Relaxed structures: ReFeP

Films of ReFeP with (010) faces were cut to different thicknesses. Each has the bulk's composition, and bare surfaces. The in-plane lattice was held at the bulk's, and all atoms relaxed.

The (010) surface of ReFeP (Pnma), 3.7 Å film, spin-polarized, relaxed in PBEsol:
12
Lattice="6.514 0 0 0 5.6951 0 0 0 14.8657" pbc="T T F"
P 3.258 1.203 6.241
Fe 6.513 1.774 6.162
P 6.513 4.051 6.241
Fe 3.258 4.622 6.162
Re 1.349 0 7.432
Re 5.165 0 7.434
Re 1.908 2.847 7.432
Re 4.606 2.848 7.434
P 0.001 1.644 8.625
P 3.256 4.492 8.625
Fe 3.256 1.073 8.703
Fe 0.001 3.921 8.703

The (010) surface of ReFeP (Pnma), 5.6 Å film, spin-polarized, relaxed in PBEsol:
18
Lattice="6.514 0 0 0 5.6951 0 0 0 16.7313" pbc="T T F"
P 3.876 1.374 6.387
P 5.895 4.221 6.387
Fe 6.023 2.017 6.588
Re 1.97 2.672 6.577
Fe 3.748 4.864 6.588
Re 1.287 5.52 6.577
Re 5.405 0.125 8.366
Fe 2.887 0.843 8.366
P 0.806 1.501 8.366
Re 4.366 2.972 8.366
Fe 0.37 3.69 8.366
P 2.451 4.348 8.366
Fe 6.023 2.017 10.143
Fe 3.748 4.864 10.143
Re 1.97 2.672 10.154
Re 1.287 5.52 10.154
P 3.876 1.374 10.345
P 5.895 4.221 10.345

The (010) surface of ReFeP (Pnma), 7.5 Å film, spin-polarized, relaxed in PBEsol:
24
Lattice="6.514 0 0 0 5.6951 0 0 0 18.597" pbc="T T F"
P 3.826 1.365 6.407
P 5.945 4.212 6.407
Fe 6 2.002 6.563
Re 1.988 2.731 6.611
Fe 3.771 4.85 6.563
Re 1.269 5.579 6.611
Re 5.423 0.141 8.329
Re 4.348 2.989 8.329
Fe 2.864 0.834 8.406
P 0.809 1.522 8.374
Fe 0.393 3.682 8.406
P 2.448 4.37 8.374
P 4.066 1.325 10.223
Fe 6.121 2.013 10.191
P 5.705 4.173 10.223
Fe 3.65 4.861 10.191
Re 2.166 2.706 10.268
Re 1.091 5.554 10.268
Re 5.245 0.117 11.986
Fe 2.743 0.845 12.034
Re 4.526 2.964 11.986
Fe 0.514 3.693 12.034
P 0.569 1.483 12.19
P 2.688 4.331 12.19
